Relaxed structures from a DFT study of these cases:
- an O vacancy with added 2 H near the interface of amorphous Al2O3 on amorphous InGaZnO4
- an O vacancy near the interface of amorphous Al2O3 on amorphous InGaZnO4

They can include metastable forms and reference structures, such as a clean host or a free molecule. Learned potentials proposed many of the starting structures, and made any amorphous part.

A periodic cell (Al52Ga20H2In20O157Zn20), relaxed in r2SCAN:
271
Lattice="11 0 0 0 11 0 0 0 25.6374" pbc="T T T"
O 7.465 9.559 0.072
O 0.525 9.936 0.135
Ga 8.311 3.8 0.307
In 2.6 3.931 0.443
In 9.446 9.699 0.407
Zn 6.786 0.261 0.678
O 5.744 7.159 0.688
Zn 3.66 0.503 0.773
In 10.849 6.076 0.953
O 5.768 3.214 1.141
Ga 5.678 5.257 1.084
In 3.626 7.497 1.119
O 8.881 5.478 1.178
O 1.305 7.623 1.214
O 3.822 5.383 1.269
O 3.033 2.212 1.643
O 9.189 2.793 1.556
O 3.327 9.691 1.556
O 0.408 0.935 1.693
Zn 0.093 2.882 1.691
Zn 1.47 9.624 1.883
O 0.913 4.583 2.132
O 5.519 0.3 2.188
O 8.848 10.528 2.267
Ga 5.716 2.096 2.553
H 1.333 7.094 2.724
O 6.357 5.455 2.871
H 9.622 7.569 2.935
Ga 10.362 0.229 3.041
Zn 8.354 5.589 3.095
O 4.275 7.623 3.134
Ga 2.793 2.004 3.445
Zn 8.863 2.779 3.479
O 0.403 9.701 3.509
In 4.252 9.826 3.486
O 7.211 1.898 3.583
O 1.145 6.857 3.679
O 4.559 2.623 3.919
Ga 1.356 4.843 3.928
O 2.834 0.297 4.043
Zn 5.008 4.622 4.049
Ga 10.615 8.052 4.05
In 7.426 10.871 4.117
O 1.476 2.964 4.252
O 9.4 4.429 4.273
In 6.073 7.274 4.284
O 6.096 9.333 4.265
O 10.053 1.387 4.409
O 3.182 5.1 4.549
Zn 3.072 7.035 4.55
O 7.945 6.739 4.989
Zn 1.617 10.174 5.079
O 2.995 8.837 5.175
O 8.804 9.985 5.423
O 6.189 4.089 5.547
Ga 5.55 2.347 5.598
Zn 0.011 3.045 5.637
O 6.46 0.81 5.845
O 0.833 4.996 5.787
O 10.681 8.104 5.831
In 8.332 4.801 6.046
O 4.955 6.794 6.072
In 9.734 0.57 6.432
In 2.701 4.101 6.466
O 3.97 2.32 6.615
In 8.646 8.175 6.626
O 9.445 2.738 6.8
Zn 0.288 6.527 6.844
O 0.824 10.778 6.752
In 3.899 8.324 7.026
Zn 2.567 0.957 7.196
O 1.315 2.621 7.187
Zn 5.63 5.429 7.397
O 9.408 6.248 7.411
O 4.1 10.431 7.366
O 1.741 7.687 7.655
In 6.301 10.83 7.664
O 6.963 8.797 7.759
O 7.341 4.475 7.87
Ga 0.787 9.301 7.917
O 3.98 4.526 8.046
O 8.396 0.433 8.081
In 8.038 2.566 8.492
O 6.015 1.879 8.581
Ga 4.356 2.73 8.581
O 10.078 9.03 8.628
In 0.248 3.112 8.929
Zn 8.494 5.537 9.06
O 4.165 8.365 9.127
O 3.236 1.225 9.155
O 5.885 6.174 9.277
Ga 3.827 10.264 9.273
O 1.904 9.792 9.384
O 10.878 1.157 9.576
O 9.397 3.809 9.63
Zn 2.245 7.635 9.63
In 6.308 8.195 9.691
O 5.65 10.439 9.853
In 9.296 10.894 9.937
O 1.778 3.912 10.037
Zn 1.556 0.52 10.183
Ga 9.992 7.901 10.168
O 8.312 7.082 10.258
O 4.583 3.422 10.399
Ga 4.708 5.299 10.362
O 0.5 6.926 10.414
Zn 6.072 1.312 10.546
O 8.023 1.506 10.558
O 3.206 6.413 10.8
Ga 2.933 2.98 11.224
O 9.8 9.387 11.319
In 1.294 5.354 11.616
O 2.171 1.401 11.742
In 9.161 2.828 11.695
O 3.384 9.377 11.844
O 5.458 5.943 12.035
Zn 7.543 6.276 11.984
Ga 4.237 7.53 11.988
O 5.899 8.508 11.988
O 10.942 3.717 12.15
O 5.203 1.254 12.254
O 8.143 4.529 12.418
Zn 5.026 10.35 12.366
O 2.88 4.214 12.561
O 10.134 1.14 12.817
Ga 0.957 1.296 13.102
Ga 9.816 8.928 13.106
O 8.318 7.744 13.233
Ga 2.294 9.13 13.333
Zn 4.382 4.912 13.441
O 0.569 8.26 13.437
O 3.273 7.359 13.523
Ga 5.938 2.049 13.699
O 0.659 5.569 13.699
O 7.794 2.195 13.804
Ga 6.709 8.453 13.771
Al 10.998 3.981 13.897
O 1.516 10.761 13.939
O 5.89 3.853 14.043
Al 7.769 4.064 14.075
O 6.278 10.21 14.069
O 1.002 2.616 14.361
O 9.508 9.925 14.6
Al 0.683 6.97 14.668
In 9.312 1.053 14.801
O 9.489 3.858 14.853
O 7.489 5.58 15.057
O 3.13 9.248 15.115
O 5.76 7.621 15.232
Al 3.675 7.525 15.33
O 5.334 1.457 15.389
O 4.152 5.71 15.357
O 10.237 7.228 15.624
Al 1.959 10.446 15.665
Al 6.204 10.938 15.671
Al 5.85 5.696 15.837
O 2.004 6.785 15.778
O 3.085 3.41 15.855
Al 1.412 2.538 16.116
Al 2.509 5.066 16.117
Al 8.675 6.484 16.057
Al 9.852 8.969 16.063
O 7.848 0.293 16.236
O 2.26 1.01 16.313
Al 4.615 2.767 16.418
O 0.718 4.269 16.414
O 8.214 8.237 16.376
O 0.485 9.667 16.39
O 10.546 1.872 16.457
Al 9.857 3.577 16.684
O 5.759 4.106 16.79
O 5.555 9.766 16.804
Al 6.532 8.225 16.933
O 8.088 2.799 17.226
O 8.939 5.139 17.213
O 3.993 7.69 17.295
O 6.656 6.399 17.381
Al 7.299 4.31 17.624
O 2.745 10.177 17.718
Al 7.925 1.148 17.777
O 4.32 1.934 17.933
O 2.622 5.23 17.885
Al 4.214 9.331 17.852
O 1.55 2.534 18.115
Al 0.998 9.581 18.097
Al 2.659 1.058 18.152
Al 2.77 6.9 18.33
O 10.296 3.483 18.54
Al 1.139 4.327 18.47
O 1.399 7.953 18.586
O 10.199 9.081 18.569
O 6.512 0.533 18.653
Al 10.904 1.785 18.696
O 6.764 8.51 18.721
O 9.338 0.808 18.777
O 0.866 0.179 18.878
O 0.114 5.753 18.855
Al 7.217 6.792 19.145
Al 9.468 5.04 19.212
O 7.474 4.733 19.334
Al 10.704 7.429 19.27
O 8.95 6.831 19.354
Al 5.148 1.518 19.468
O 4.574 9.351 19.645
Al 9.505 10.291 19.662
Al 6.408 9.976 19.785
O 3.362 0.896 19.894
O 3.486 6.772 19.946
O 1.865 4.257 20.272
O 5.98 6.397 20.367
O 0.445 1.881 20.503
O 6.029 2.794 20.452
O 8.018 10.162 20.523
Al 0.986 0.182 20.753
Al 6.18 4.621 20.767
Al 4.864 7.763 20.756
O 5.598 0.353 20.88
O 2.092 9.759 20.885
Al 3.781 10.483 20.931
O 9.768 4.717 20.951
Al 2.958 5.458 20.986
O 0.123 7.461 21.002
O 10.462 10.342 21.109
Al 1.338 3.025 21.41
O 6.209 8.78 21.49
O 4.393 4.57 21.578
Al 6.616 1.647 21.818
Al 0.079 5.763 21.8
Al 1.701 8.13 21.751
O 3.62 8.195 22.032
O 1.852 6.242 22.128
Al 7.605 9.614 22.142
O 8.303 2.292 22.278
O 7.218 4.826 22.297
O 2.716 2.447 22.443
Al 8.888 4.135 22.373
O 0.992 0.433 22.628
O 0.45 3.949 22.594
O 3.885 10.915 22.727
Al 4.164 3.379 22.866
Al 10.659 10.173 22.87
O 6.995 0.084 23.024
O 9.08 9.082 23.023
O 5.645 2.435 23.1
O 9.845 5.927 23.128
Al 2.52 0.867 23.291
O 0.795 8.783 23.268
O 5.044 6.378 23.636
Al 6.609 5.726 23.701
Al 9.287 7.443 23.744
Al 4.123 7.82 23.651
Al 5.345 10.76 23.724
Al 8.687 1.69 23.924
O 9.339 3.52 24.211
O 7.589 7.156 24.166
O 9.946 0.421 24.349
Al 0.127 3.905 24.277
O 5.298 9.064 24.258
O 4.071 3.498 24.629
O 2.82 7.917 24.811
O 2.317 0.629 24.976
Al 5.704 2.634 24.989
Al 1.093 8.345 25.004
O 5.182 0.814 25.144
O 6.745 4.603 25.106
O 0.999 5.156 25.122
O 7.493 1.957 25.212
O 10.233 7.772 25.233
Al 6.535 8.181 25.182
O 0.658 2.594 25.319
Al 0.636 0.793 25.507

A periodic cell (Al52Ga20H2In20O157Zn20), relaxed in r2SCAN:
271
Lattice="11 0 0 0 11 0 0 0 25.6374" pbc="T T T"
O 7.594 9.523 0.134
O 0.337 9.907 0.222
Ga 8.322 3.776 0.281
In 2.596 3.941 0.481
Zn 6.927 0.242 0.701
Zn 3.555 0.507 0.696
O 5.748 7.194 0.669
In 9.435 9.137 0.928
In 10.969 6.161 1.039
Ga 5.69 5.297 1.07
O 8.963 5.432 1.081
In 3.614 7.523 1.083
O 1.425 7.679 1.101
O 5.833 3.219 1.176
O 3.846 5.394 1.291
O 3.054 2.198 1.629
O 3.311 9.773 1.605
O 0.351 0.96 1.743
O 9.083 2.808 1.665
Zn 0.01 2.894 1.667
H 9.78 7.744 1.943
Zn 1.431 9.517 1.899
O 0.887 4.54 2.172
O 5.76 0.271 2.318
O 8.767 10.599 2.458
Ga 5.784 2.096 2.576
Zn 8.341 5.38 2.897
O 6.375 5.519 2.886
Ga 10.361 0.239 3.103
O 4.302 7.666 3.119
Ga 2.817 2.043 3.432
In 4.278 9.861 3.489
Zn 8.872 2.748 3.594
O 0.391 9.693 3.566
O 7.147 2.021 3.816
O 0.996 6.795 3.791
O 4.578 2.672 3.888
H 9.282 7.607 3.902
Zn 4.966 4.671 4.021
Ga 1.291 4.919 3.968
O 2.908 0.363 4.104
In 7.401 10.874 4.178
O 1.559 3.014 4.31
O 9.286 4.491 4.314
Zn 2.861 7.132 4.314
Ga 10.702 8.026 4.285
In 6.011 7.294 4.388
O 6.042 9.357 4.435
O 10.101 1.409 4.506
O 3.163 5.176 4.54
Zn 1.643 10.252 5.055
O 2.962 8.857 5.16
O 7.734 6.852 5.393
Ga 5.659 2.377 5.529
O 6.149 4.174 5.563
O 8.786 10.018 5.55
Zn 0.112 2.95 5.678
O 6.536 0.845 5.947
O 0.818 4.911 5.886
In 8.277 4.934 6.066
O 4.908 6.773 6.141
O 10.806 8.255 6.134
In 2.768 4.063 6.384
In 9.768 0.543 6.537
O 4.071 2.303 6.583
In 8.674 8.225 6.762
O 0.85 10.791 6.751
Zn 0.323 6.464 6.889
O 9.654 2.655 6.999
In 3.83 8.28 7.006
Zn 2.659 0.919 7.156
O 1.446 2.563 7.189
Zn 5.62 5.402 7.395
O 4.126 10.384 7.353
O 9.455 6.242 7.478
O 1.799 7.591 7.69
In 6.302 10.825 7.715
Ga 0.733 9.182 7.762
O 7.38 4.429 7.874
O 7.011 8.835 7.893
O 3.967 4.494 8.033
O 8.398 0.42 8.162
In 8.053 2.545 8.545
O 6.031 1.875 8.636
Ga 4.363 2.705 8.552
O 10.071 9.045 8.668
In 0.22 3.064 8.828
O 3.267 1.178 9.125
Zn 8.513 5.501 9.098
O 4.178 8.333 9.118
O 5.885 6.118 9.282
O 1.888 9.739 9.28
Ga 3.822 10.216 9.258
O 10.884 1.123 9.518
O 9.418 3.794 9.671
Zn 2.217 7.65 9.656
In 6.269 8.145 9.718
O 5.629 10.425 9.886
O 1.684 3.896 10.015
In 9.314 10.918 10.015
Zn 1.566 0.467 10.084
Ga 9.963 7.903 10.181
Ga 4.662 5.271 10.344
O 8.292 7.064 10.265
O 4.522 3.401 10.381
O 0.459 6.921 10.418
Zn 6.058 1.311 10.568
O 8.02 1.512 10.6
O 3.17 6.39 10.786
Ga 2.862 2.97 11.185
O 9.73 9.374 11.337
In 1.209 5.315 11.61
O 2.128 1.367 11.658
In 9.178 2.834 11.74
O 3.371 9.347 11.796
O 5.42 5.913 12.022
Zn 7.514 6.272 11.999
Ga 4.211 7.49 11.976
O 5.887 8.469 11.972
O 5.172 1.233 12.253
O 10.948 3.672 12.264
Zn 5.011 10.324 12.326
O 8.108 4.525 12.398
O 2.835 4.192 12.538
O 10.102 1.048 12.752
Ga 0.924 1.256 13.025
Ga 9.796 8.943 13.136
O 8.304 7.745 13.24
Ga 2.293 9.119 13.307
Zn 4.345 4.866 13.429
O 0.55 8.279 13.416
O 3.248 7.359 13.508
Ga 5.922 2.029 13.689
O 0.61 5.608 13.652
O 7.779 2.174 13.758
Ga 6.693 8.446 13.772
O 1.54 10.751 13.892
O 5.872 3.834 14.03
O 6.26 10.202 14.047
Al 0.071 3.99 14.053
Al 7.75 4.05 14.057
O 0.99 2.498 14.331
Al 0.667 6.99 14.649
O 9.506 9.934 14.633
In 9.313 1.065 14.781
O 9.444 3.794 14.835
O 7.479 5.577 15.033
O 3.146 9.249 15.09
O 5.746 7.61 15.218
O 4.135 5.704 15.331
Al 3.661 7.52 15.319
O 5.322 1.448 15.379
O 10.231 7.243 15.623
Al 1.973 10.451 15.623
Al 6.195 10.93 15.656
O 3.088 3.409 15.818
Al 5.836 5.692 15.814
O 1.991 6.792 15.754
Al 8.663 6.496 16.03
Al 1.429 2.524 16.07
O 0.681 4.268 16.074
Al 2.466 5.058 16.073
Al 9.858 8.978 16.11
O 7.831 0.319 16.214
O 2.275 1.003 16.3
Al 4.61 2.767 16.404
O 8.201 8.241 16.36
O 0.514 9.665 16.358
O 10.55 1.872 16.474
Al 9.836 3.579 16.652
O 5.754 4.108 16.771
O 5.555 9.752 16.789
Al 6.529 8.217 16.927
O 8.085 2.817 17.23
O 8.943 5.153 17.184
O 3.98 7.673 17.288
O 6.655 6.39 17.364
Al 7.291 4.334 17.61
O 2.766 10.179 17.708
Al 7.906 1.161 17.764
O 2.542 5.214 17.848
Al 4.219 9.317 17.845
O 4.314 1.95 17.928
O 1.562 2.587 18.046
Al 2.659 1.065 18.135
Al 1.027 9.593 18.065
Al 2.75 6.881 18.321
O 10.338 3.522 18.477
O 10.193 9.1 18.503
O 6.497 0.542 18.642
Al 10.899 1.794 18.605
Al 1.171 4.309 18.625
O 1.395 7.96 18.564
O 9.334 0.82 18.739
O 6.76 8.505 18.71
O 0.884 0.211 18.807
O 0.14 5.759 18.873
Al 7.222 6.79 19.138
Al 9.476 5.053 19.183
O 7.482 4.75 19.322
O 8.961 6.843 19.32
Al 10.711 7.447 19.256
Al 5.137 1.529 19.467
O 4.577 9.357 19.631
Al 9.501 10.307 19.629
Al 6.404 9.98 19.782
O 3.351 0.911 19.89
O 3.48 6.745 19.933
O 1.889 4.248 20.337
O 0.463 1.925 20.413
O 5.975 6.399 20.351
O 6.013 2.812 20.453
O 8.018 10.185 20.497
Al 1.003 0.215 20.687
Al 4.868 7.774 20.729
Al 6.18 4.634 20.78
O 2.099 9.772 20.829
O 5.589 0.365 20.877
O 9.797 4.694 20.902
Al 3.782 10.492 20.936
Al 2.97 5.478 21.044
O 0.123 7.487 20.989
O 10.479 10.372 21.052
Al 1.316 2.988 21.46
O 6.223 8.791 21.458
O 4.402 4.585 21.628
Al 1.693 8.184 21.745
Al 6.622 1.67 21.815
Al 0.076 5.773 21.77
O 3.637 8.229 21.999
O 1.836 6.276 22.14
Al 7.617 9.628 22.124
O 8.294 2.344 22.254
O 7.215 4.849 22.296
Al 8.912 4.201 22.368
O 1.019 0.515 22.504
O 2.719 2.473 22.496
O 0.425 3.943 22.618
Al 10.647 10.26 22.841
O 3.888 10.935 22.751
Al 4.172 3.382 22.911
O 7.016 0.113 23.006
O 9.775 5.91 23.027
O 9.097 9.083 22.954
O 5.637 2.405 23.129
O 0.846 8.919 23.231
Al 2.492 0.864 23.297
O 5.068 6.435 23.621
Al 4.178 7.9 23.622
Al 6.622 5.757 23.705
Al 9.315 7.452 23.686
Al 5.371 10.825 23.736
Al 8.709 1.704 23.874
O 10.02 0.521 24.185
O 9.333 3.543 24.222
O 7.625 7.167 24.18
O 5.384 9.118 24.238
Al 0.128 3.887 24.315
O 4.088 3.487 24.679
O 2.871 8.043 24.757
O 2.175 0.547 24.958
Al 5.722 2.627 25.027
Al 1.099 8.407 24.957
O 6.73 4.621 25.113
O 10.39 7.637 25.065
O 5.2 0.805 25.223
O 7.524 1.955 25.199
O 1.033 5.112 25.169
Al 6.588 8.217 25.183
O 0.591 2.56 25.366
Al 0.473 0.734 25.515

A periodic cell (Al52Ga20H2In20O157Zn20), relaxed in r2SCAN:
271
Lattice="11 0 0 0 11 0 0 0 25.6374" pbc="T T T"
O 7.594 9.524 0.134
O 0.338 9.907 0.222
Ga 8.324 3.776 0.283
In 2.598 3.941 0.483
Zn 6.93 0.243 0.704
Zn 3.557 0.506 0.698
O 5.75 7.195 0.671
In 9.435 9.139 0.927
In 10.972 6.161 1.04
Ga 5.693 5.298 1.072
O 8.967 5.431 1.085
In 3.615 7.524 1.084
O 1.426 7.679 1.102
O 5.835 3.219 1.177
O 3.848 5.394 1.292
O 3.056 2.198 1.63
O 3.311 9.773 1.607
O 0.353 0.959 1.744
O 9.086 2.806 1.666
Zn 0.013 2.893 1.668
H 9.783 7.748 1.944
Zn 1.432 9.517 1.9
O 0.89 4.539 2.171
O 5.76 0.271 2.32
O 8.765 10.601 2.457
Ga 5.782 2.096 2.576
Zn 8.344 5.384 2.901
O 6.377 5.52 2.888
Ga 10.36 0.239 3.102
O 4.301 7.666 3.12
Ga 2.817 2.042 3.432
In 4.277 9.86 3.491
Zn 8.871 2.749 3.594
O 0.388 9.691 3.565
O 7.147 2.021 3.816
O 0.994 6.793 3.789
O 4.577 2.672 3.889
H 9.278 7.603 3.901
Zn 4.966 4.672 4.021
Ga 1.29 4.918 3.968
O 2.906 0.363 4.105
In 7.4 10.874 4.178
O 1.556 3.013 4.308
O 9.287 4.49 4.315
Zn 2.86 7.132 4.314
Ga 10.699 8.024 4.283
In 6.011 7.294 4.389
O 6.04 9.357 4.437
O 10.1 1.408 4.506
O 3.162 5.175 4.541
Zn 1.64 10.25 5.054
O 2.96 8.856 5.16
O 7.734 6.852 5.394
Ga 5.659 2.377 5.53
O 8.786 10.017 5.548
O 6.149 4.174 5.563
Zn 0.112 2.949 5.678
O 6.537 0.846 5.947
O 0.818 4.911 5.886
In 8.277 4.933 6.068
O 4.907 6.772 6.141
O 10.805 8.254 6.132
In 2.768 4.064 6.386
In 9.767 0.542 6.537
O 4.07 2.303 6.584
O 0.849 10.79 6.75
In 8.673 8.225 6.763
Zn 0.322 6.463 6.889
O 9.653 2.654 6.998
In 3.829 8.28 7.006
Zn 2.659 0.919 7.155
O 1.445 2.563 7.189
Zn 5.619 5.402 7.395
O 4.126 10.384 7.352
O 9.454 6.242 7.479
O 1.798 7.591 7.689
In 6.302 10.824 7.715
Ga 0.732 9.181 7.761
O 7.379 4.428 7.874
O 7.01 8.834 7.892
O 3.968 4.493 8.035
O 8.398 0.419 8.162
In 8.053 2.544 8.545
O 6.031 1.874 8.636
Ga 4.363 2.704 8.553
O 10.07 9.043 8.666
In 0.22 3.063 8.828
O 3.267 1.177 9.124
Zn 8.511 5.5 9.098
O 4.177 8.333 9.117
O 5.884 6.118 9.281
O 1.888 9.739 9.28
Ga 3.821 10.216 9.258
O 10.884 1.123 9.518
O 9.418 3.793 9.671
Zn 2.217 7.649 9.655
In 6.269 8.145 9.718
O 5.629 10.424 9.885
O 1.685 3.895 10.015
In 9.314 10.918 10.016
Zn 1.566 0.466 10.084
Ga 9.963 7.901 10.18
Ga 4.661 5.271 10.343
O 8.291 7.064 10.265
O 4.522 3.401 10.382
O 0.459 6.919 10.416
Zn 6.058 1.31 10.568
O 8.019 1.511 10.6
O 3.17 6.389 10.785
Ga 2.862 2.97 11.186
O 9.731 9.373 11.336
In 1.209 5.314 11.609
O 2.129 1.365 11.658
In 9.178 2.834 11.74
O 3.371 9.346 11.796
O 5.42 5.912 12.022
Zn 7.513 6.272 11.999
Ga 4.21 7.49 11.976
O 5.887 8.469 11.971
O 5.172 1.233 12.253
O 10.948 3.671 12.264
Zn 5.01 10.324 12.327
O 8.108 4.525 12.397
O 2.835 4.192 12.538
O 10.102 1.047 12.752
Ga 0.924 1.256 13.025
Ga 9.797 8.941 13.134
O 8.304 7.744 13.239
Ga 2.293 9.119 13.307
Zn 4.346 4.865 13.429
O 0.55 8.278 13.416
O 3.249 7.359 13.509
Ga 5.923 2.028 13.689
O 0.61 5.607 13.651
O 7.78 2.173 13.758
Ga 6.694 8.446 13.772
O 1.54 10.75 13.893
O 5.873 3.833 14.03
O 6.261 10.201 14.047
Al 0.072 3.989 14.052
Al 7.751 4.049 14.057
O 0.99 2.498 14.331
Al 0.668 6.989 14.648
O 9.506 9.934 14.631
In 9.314 1.065 14.781
O 9.444 3.793 14.835
O 7.479 5.576 15.033
O 3.146 9.249 15.091
O 5.747 7.609 15.219
O 4.136 5.704 15.332
Al 3.661 7.52 15.319
O 5.324 1.447 15.38
O 10.232 7.242 15.621
Al 1.973 10.45 15.624
Al 6.196 10.93 15.656
O 3.089 3.409 15.818
Al 5.837 5.692 15.814
O 1.992 6.791 15.754
Al 8.664 6.495 16.03
Al 1.43 2.523 16.071
O 0.682 4.267 16.074
Al 2.467 5.058 16.073
Al 9.858 8.978 16.106
O 7.833 0.318 16.214
O 2.275 1.002 16.301
Al 4.611 2.767 16.404
O 8.203 8.241 16.359
O 0.514 9.664 16.359
O 10.551 1.871 16.475
Al 9.838 3.579 16.652
O 5.755 4.107 16.771
O 5.556 9.752 16.789
Al 6.53 8.217 16.927
O 8.087 2.817 17.23
O 8.945 5.153 17.185
O 3.981 7.672 17.288
O 6.656 6.39 17.364
Al 7.292 4.333 17.61
O 2.766 10.178 17.709
Al 7.907 1.161 17.764
O 2.543 5.214 17.848
Al 4.22 9.316 17.845
O 4.316 1.95 17.928
O 1.563 2.587 18.047
Al 2.66 1.065 18.135
Al 1.027 9.592 18.066
Al 2.751 6.88 18.321
O 10.34 3.522 18.477
O 10.195 9.1 18.508
O 6.499 0.542 18.642
Al 10.9 1.794 18.605
Al 1.172 4.308 18.626
O 1.396 7.96 18.565
O 9.335 0.82 18.739
O 6.762 8.505 18.71
O 0.886 0.211 18.808
O 0.141 5.758 18.875
Al 7.223 6.79 19.138
Al 9.478 5.053 19.184
O 7.483 4.75 19.322
O 8.962 6.842 19.321
Al 10.713 7.447 19.257
Al 5.139 1.529 19.468
O 4.579 9.357 19.632
Al 9.502 10.307 19.631
Al 6.405 9.98 19.782
O 3.352 0.911 19.89
O 3.482 6.745 19.933
O 1.891 4.248 20.338
O 0.464 1.926 20.414
O 5.976 6.399 20.351
O 6.014 2.812 20.454
O 8.018 10.186 20.498
Al 1.005 0.216 20.688
Al 4.869 7.774 20.729
Al 6.182 4.633 20.78
O 2.1 9.772 20.83
O 5.59 0.365 20.877
O 9.798 4.694 20.903
Al 3.784 10.493 20.937
Al 2.972 5.477 21.045
O 0.124 7.487 20.99
O 10.48 10.374 21.054
Al 1.318 2.988 21.461
O 6.225 8.791 21.459
O 4.404 4.585 21.629
Al 1.694 8.184 21.746
Al 6.623 1.67 21.816
Al 0.077 5.773 21.77
O 3.638 8.228 21.999
O 1.837 6.276 22.14
Al 7.619 9.628 22.125
O 8.295 2.344 22.256
O 7.216 4.849 22.297
Al 8.913 4.201 22.369
O 1.021 0.516 22.505
O 2.72 2.473 22.498
O 0.426 3.943 22.619
Al 10.649 10.261 22.842
O 3.89 10.935 22.752
Al 4.174 3.382 22.912
O 7.017 0.113 23.007
O 9.776 5.91 23.028
O 9.099 9.084 22.955
O 5.639 2.405 23.13
O 0.847 8.919 23.232
Al 2.494 0.864 23.297
O 5.07 6.436 23.624
Al 4.179 7.9 23.623
Al 6.625 5.757 23.707
Al 9.317 7.453 23.686
Al 5.372 10.826 23.737
Al 8.711 1.705 23.876
O 10.022 0.522 24.186
O 9.335 3.543 24.223
O 7.628 7.168 24.181
O 5.385 9.119 24.239
Al 0.131 3.887 24.316
O 4.09 3.487 24.68
O 2.873 8.043 24.758
O 2.176 0.547 24.959
Al 5.723 2.627 25.028
Al 1.1 8.406 24.958
O 6.733 4.622 25.115
O 10.392 7.637 25.066
O 5.202 0.805 25.224
O 7.526 1.956 25.2
O 1.035 5.112 25.169
Al 6.589 8.218 25.184
O 0.593 2.561 25.368
Al 0.475 0.734 25.516
